Relaxed surfaces of SrMn3O4 (P-43m)

Miller indices refer to the conventional cell with roughly a = 4.9 Å. A slab's termination, or an adsorbate's site, needn't be the most stable one. Unless it was free, the lattice is the bulk crystal's, which may come from another functional.

A (110) slab (18 Mn, 24 O and 6 Sr atoms), relaxed in r2SCAN with the first 16 atoms held:
48
Lattice="6.8755 0 0 0 9.8316 0 0 0 24.1861" pbc="T T F"
Sr 0 0 11.149
Mn 3.438 0 11.149
O 4.976 1.362 11.138
Sr 0 4.916 11.149
Mn 3.438 4.916 11.149
O 4.976 6.278 11.138
O 1.9 1.362 11.16
O 1.9 6.278 11.16
O 3.449 3.554 12.687
O 3.449 8.47 12.687
Mn 5.157 2.411 12.868
Mn 1.719 2.505 12.868
Mn 5.157 7.327 12.868
Mn 1.719 7.421 12.868
O 6.865 3.554 13.048
O 6.865 8.47 13.048
Sr 3.434 4.701 7.474
Sr 3.434 9.617 7.474
O 1.698 1.244 7.825
O 1.698 6.16 7.825
O 5.149 1.249 7.877
O 5.149 6.165 7.877
Mn 6.873 0.406 7.979
Mn 6.873 5.321 7.979
O 6.868 3.6 9.147
O 6.868 8.516 9.147
Mn 1.716 2.424 9.445
Mn 1.716 7.339 9.445
Mn 5.111 2.525 9.455
O 3.394 3.621 9.532
Mn 5.111 7.441 9.455
O 3.394 8.537 9.532
O 1.5 1.146 14.388
O 5.419 1.181 14.427
O 1.5 6.062 14.388
O 5.419 6.097 14.427
Mn 6.869 4.787 14.653
Mn 6.869 9.703 14.653
Sr 3.463 4.844 14.776
Sr 3.463 9.76 14.776
Mn 1.596 2.374 15.93
Mn 5.373 2.557 15.921
Mn 1.596 7.29 15.93
Mn 5.373 7.473 15.921
O 3.481 2.665 16.041
O 3.481 7.581 16.041
O 0.095 3.532 16.216
O 0.095 8.447 16.216

A (331) slab (60 Mn, 80 O and 20 Sr atoms), relaxed in r2SCAN with the first 64 atoms held:
160
Lattice="6.8755 0 0 0 30.2855 0 0 0 25.8795" pbc="T T F"
Mn 5.157 11.533 11.048
Mn 1.719 26.676 11.048
Mn 0 4.007 11.059
Sr 3.438 4.007 11.059
Mn 1.719 11.624 11.069
O 3.449 12.687 11.131
Sr 0 19.15 11.059
Mn 3.438 19.15 11.059
Mn 5.157 26.767 11.069
O 0.011 27.83 11.131
O 1.538 5.336 11.357
O 5.337 5.331 11.378
O 1.9 20.474 11.378
O 4.976 20.478 11.357
O 6.865 12.605 11.484
O 3.427 27.748 11.484
Mn 1.719 1.177 12.164
Mn 5.157 1.269 12.185
O 0.011 2.332 12.247
Mn 0 8.794 12.175
Sr 3.438 8.794 12.175
Mn 5.157 16.32 12.164
Mn 1.719 16.411 12.185
O 3.449 17.474 12.247
Sr 0 23.937 12.175
Mn 3.438 23.937 12.175
O 1.538 10.123 12.473
O 5.337 10.118 12.494
O 1.9 25.261 12.494
O 4.976 25.266 12.473
O 3.427 2.249 12.6
O 6.865 17.392 12.6
Mn 1.719 5.965 13.28
Mn 5.157 6.056 13.301
Mn 0 13.582 13.291
Sr 3.438 13.582 13.291
Mn 5.157 21.108 13.28
Mn 1.719 21.199 13.301
Sr 0 28.725 13.291
Mn 3.438 28.725 13.291
O 0.011 7.119 13.363
O 3.449 22.262 13.363
O 1.538 14.911 13.589
O 5.337 14.906 13.61
O 1.9 30.048 13.61
O 4.976 30.053 13.589
O 3.427 7.037 13.716
O 6.865 22.18 13.716
Sr 0 3.227 14.407
Mn 3.438 3.227 14.407
Mn 1.719 10.752 14.396
Mn 5.157 10.844 14.417
Mn 0 18.369 14.407
Sr 3.438 18.369 14.407
Mn 5.157 25.895 14.396
Mn 1.719 25.986 14.417
O 0.011 11.906 14.479
O 3.449 27.049 14.479
O 1.9 4.55 14.726
O 4.976 4.555 14.705
O 1.538 19.698 14.705
O 5.337 19.693 14.726
O 3.427 11.824 14.832
O 6.865 26.967 14.832
Sr 6.865 5.126 7.553
Sr 3.428 20.269 7.553
Mn 3.425 7.012 7.911
Mn 6.863 22.155 7.911
O 5.291 6.78 7.992
O 6.804 12.516 8.008
O 1.853 21.922 7.992
O 3.366 27.659 8.008
O 1.573 6.706 8.064
Mn 1.791 12.009 8.142
O 3.267 13.249 8.108
O 5.011 21.848 8.064
Mn 5.229 27.152 8.142
O 6.705 28.392 8.108
Mn 4.915 12.276 8.17
Mn 1.478 27.419 8.17
Sr 6.711 9.171 8.36
Sr 3.274 24.314 8.36
Mn 3.299 9.506 8.76
Mn 6.737 24.649 8.76
O 3.436 2.412 9.142
O 6.834 3.247 9.091
O 6.873 17.555 9.142
O 3.396 18.389 9.091
Mn 5.303 1.955 9.212
Mn 1.865 17.098 9.212
Mn 1.548 2.087 9.274
O 1.691 10.47 9.341
O 4.903 10.541 9.266
Mn 4.985 17.23 9.274
O 5.128 25.612 9.341
O 1.465 25.684 9.266
Sr 0.006 14.296 9.735
Sr 3.443 29.439 9.735
Mn 3.454 14.267 9.829
Mn 0.016 29.409 9.829
Mn 5.225 6.754 10.046
O 3.4 7.766 9.953
Mn 1.788 21.897 10.046
O 6.838 22.909 9.953
Mn 1.521 6.904 10.131
Mn 4.959 22.047 10.131
O 1.494 0.385 10.305
O 5.389 0.368 10.338
O 1.951 15.51 10.338
O 4.932 15.527 10.305
O 6.762 7.974 10.355
O 3.325 23.117 10.355
Mn 1.704 0.514 15.518
Mn 5.182 0.478 15.503
O 4.927 9.113 15.522
Mn 1.744 15.621 15.503
Mn 5.142 15.657 15.518
O 1.489 24.255 15.522
Mn 3.45 7.768 15.616
O 1.962 9.13 15.579
Mn 0.013 22.911 15.616
O 5.399 24.272 15.579
O 3.424 1.602 15.686
O 6.862 16.744 15.686
Sr 0.013 7.811 15.768
Sr 3.451 22.954 15.768
O 0.022 1.55 16.032
O 3.46 16.693 16.032
Mn 1.869 5.094 16.601
O 0.077 5.47 16.611
O 4.893 14.041 16.61
Mn 5.306 20.237 16.601
O 3.515 20.612 16.611
O 1.455 29.183 16.61
Mn 5.013 4.931 16.686
Mn 3.319 12.924 16.658
O 1.798 14.079 16.726
Mn 1.576 20.074 16.686
Mn 6.757 28.067 16.658
O 5.235 29.222 16.726
O 3.422 6.129 16.758
Sr 6.786 12.721 16.798
O 6.86 21.272 16.758
Sr 3.348 27.864 16.798
Mn 4.932 10.096 17.232
Mn 1.495 25.239 17.232
Mn 1.876 10.248 17.276
Mn 5.314 25.391 17.276
O 6.842 10.276 17.454
O 3.404 25.418 17.454
Mn 0.075 2.976 17.594
Mn 3.513 18.119 17.594
O 3.453 11.208 17.746
O 0.015 26.351 17.746
O 5.166 3.421 17.931
O 1.852 3.665 17.858
O 1.728 18.564 17.931
O 5.289 18.808 17.858
Sr 3.433 2.002 18.018
Sr 6.871 17.145 18.018

A (111) slab (24 Mn, 32 O and 8 Sr atoms, net moment 2 μB), relaxed in r2SCAN with the first 22 atoms held:
64
Lattice="6.8755 0 0 0 11.9972 0 0 0 26.6688" pbc="T T F"
O 1.538 3.181 11.316
O 5.337 3.168 11.333
O 6.865 5.852 11.32
O 1.9 9.167 11.333
O 4.976 9.179 11.316
O 3.427 11.851 11.32
Mn 1.719 3.049 13.334
Mn 5.157 9.048 13.334
Sr 0 0.088 13.361
Mn 3.438 0.088 13.361
Mn 5.157 3.126 13.388
Mn 0 6.087 13.361
Sr 3.438 6.087 13.361
Mn 1.719 9.124 13.388
O 0.011 4.089 13.841
O 3.449 10.088 13.841
O 4.976 1.21 14.133
O 3.427 3.882 14.138
O 1.538 7.209 14.133
O 6.865 9.881 14.138
O 1.9 1.198 14.151
O 5.337 7.196 14.151
Sr 0.045 4.262 7.363
Sr 3.405 9.953 7.605
Mn 5.136 1.095 7.66
Mn 1.469 1.104 8.004
O 3.308 1.961 7.999
Mn 3.52 3.987 7.993
O 5.654 8.647 8.035
Mn 6.587 10.365 8.051
Mn 4.385 7.05 8.315
O 6.708 2.107 8.435
O 5.044 5.193 8.465
O 1.472 11.152 8.48
O 1.854 4.728 8.622
O 4.984 11.415 8.663
O 2.783 8.042 8.753
Sr 0.145 7.985 10.142
Sr 3.441 2.041 10.5
Mn 0.012 2.154 10.517
Mn 5.197 5.012 10.553
Mn 1.725 5.075 10.594
Mn 3.454 8.129 10.615
Mn 1.714 10.998 10.565
Mn 5.157 11.078 10.69
O 0.017 0.128 10.978
O 3.474 6.056 10.989
Mn 4.77 1.277 16.089
Mn 3.274 4.186 16.07
O 4.63 5.407 16.114
Mn 5.087 7.193 16.107
Mn 6.744 9.941 16.148
Mn 1.732 1.27 16.156
Mn 1.637 7.12 16.189
Sr 6.704 4.169 16.323
Sr 3.337 10.127 16.315
O 3.438 7.852 16.646
O 3.234 2.385 16.693
O 1.867 5.191 16.662
O 6.681 8.051 16.657
O 6.695 1.855 16.778
O 1.353 11.314 16.78
O 5.285 11.356 16.773
Mn 6.777 0.15 17.721

A (211) slab (36 Mn, 48 O and 12 Sr atoms), relaxed in r2SCAN with the first 32 atoms held:
96
Lattice="10.8712 0 0 2.1742 10.7503 0 0 0 26.3742" pbc="T T F"
Mn 5.436 2.199 11.696
Mn 3.261 4.929 11.677
Mn 11.958 7.574 11.696
Mn 9.784 10.304 11.677
O 3.98 0.752 11.792
O 1.584 3.735 11.802
O 10.503 6.127 11.792
O 8.107 9.11 11.802
O 4.939 4.033 12.476
O 11.462 9.408 12.476
O 6.891 1.154 12.701
Sr 8.697 2.638 12.69
Mn 6.523 5.283 12.709
O 2.543 6.529 12.701
Sr 4.348 8.014 12.69
Mn 2.174 10.658 12.709
Mn 3.261 0.433 13.665
Mn 1.087 3.078 13.684
Mn 9.784 5.809 13.665
Mn 7.61 8.453 13.684
O 10.503 1.632 13.781
O 8.107 4.614 13.79
O 6.154 7.007 13.781
O 3.758 9.989 13.79
O 11.462 4.912 14.465
O 7.113 10.288 14.465
Mn 6.523 0.787 14.697
O 2.543 2.034 14.689
Sr 4.348 3.518 14.678
Mn 2.174 6.163 14.697
O 9.066 7.409 14.689
Sr 10.871 8.893 14.678
O 5.46 0.093 7.488
O 1.111 5.468 7.488
Mn 3.622 0.514 7.807
Mn 10.145 5.89 7.807
Mn 1.885 3.797 7.965
Mn 8.408 9.173 7.965
Sr 7.003 1.607 8.314
O 3.426 2.625 8.281
Sr 2.654 6.982 8.314
O 9.949 8 8.281
O 1.986 0.074 8.524
O 8.509 5.449 8.524
O 11.364 3.096 9.136
O 7.015 8.471 9.136
Mn 4.378 4.028 9.169
Mn 10.902 9.403 9.169
Mn 9.997 1.754 9.737
Mn 7.452 4.422 9.707
Mn 5.649 7.129 9.737
Mn 3.104 9.797 9.707
O 8.424 0.426 9.836
O 5.964 3.053 9.847
O 4.075 5.802 9.836
O 12.487 8.428 9.847
Sr 2.243 1.798 10.448
Sr 8.766 7.173 10.448
O 9.041 3.417 10.535
O 4.692 8.792 10.535
Mn 10.865 4.362 10.748
Mn 6.517 9.738 10.748
O 0.283 0.555 10.877
O 6.806 5.93 10.877
O 6.384 2.603 15.61
Mn 7.708 4.205 15.625
O 2.035 7.978 15.61
Mn 3.359 9.581 15.625
Mn 9.852 1.38 15.669
Mn 5.504 6.755 15.669
O 8.165 0.263 15.807
O 3.816 5.638 15.807
O 0.515 0.492 16.616
Mn 2.362 1.414 16.551
O 7.038 5.867 16.616
Mn 8.885 6.789 16.551
O 8.957 3.007 16.786
O 4.608 8.382 16.786
Sr 11.132 4.311 16.93
Sr 6.783 9.686 16.93
Mn 7.508 1.756 17.175
Mn 3.16 7.131 17.174
O 2.309 3.191 17.379
O 8.832 8.566 17.379
O 6.217 0.648 18.011
Mn 3.424 4.66 18.014
O 1.869 6.023 18.011
Mn 9.947 10.035 18.013
O 3.15 0.527 18.123
O 9.673 5.903 18.123
Mn 4.565 1.928 18.286
Mn 11.088 7.303 18.286
O 5.075 3.787 18.58
Sr 7.317 4.771 18.608
O 11.598 9.163 18.58
Sr 2.969 10.146 18.608
